Relaxed structures from a DFT study of these cases:
- bulk wurtzite AlN; stress-free
- bulk rock-salt TiN; stress-free
- a shorted capacitor of wurtzite AlN (0001) between Ti-ended TiN(111) electrodes; 10 cation planes thick, rock-salt TiN strained to fit the film, abrupt single-domain model

They can include metastable forms, forms that only their symmetry keeps from distorting, and reference structures, such as a clean host or a free molecule. Many lattices were held, and may come from another functional. Learned potentials proposed many of the starting structures, and made any amorphous part.

A periodic stack of film and electrode (10 Al, 13 N and 4 Ti atoms), relaxed in r2SCAN+rVV10 with its third lattice vector free:
27
Lattice="3.1007 0 0 -1.5503 2.6853 0 -0.0074 1.7943 34.2422" pbc="T T T"
Al 0.001 0.005 0.001
N 1.55 2.688 1.896
Al 1.55 0.898 2.485
N 1.549 0.9 4.378
Al 1.549 2.69 4.969
N 1.549 2.69 6.861
Al 1.549 0.9 7.451
N 1.549 0.899 9.343
Al 1.549 2.689 9.933
N 1.55 2.685 11.826
Al 1.55 0.895 12.418
N 1.551 0.897 14.312
Al 1.551 2.687 14.904
N 1.552 2.687 16.799
Al 0.001 3.581 17.392
N 0.001 3.582 19.287
Al 1.551 2.687 19.879
N 1.552 2.685 21.782
Al 0.002 1.79 22.409
Ti 1.555 2.684 24.671
N 0.001 3.58 25.79
Ti 0.002 1.79 26.954
N 1.548 2.689 28.171
Ti -0.01 3.581 29.377
N -0.009 1.797 30.588
Ti 1.538 2.696 31.627
N 1.544 2.694 33.662
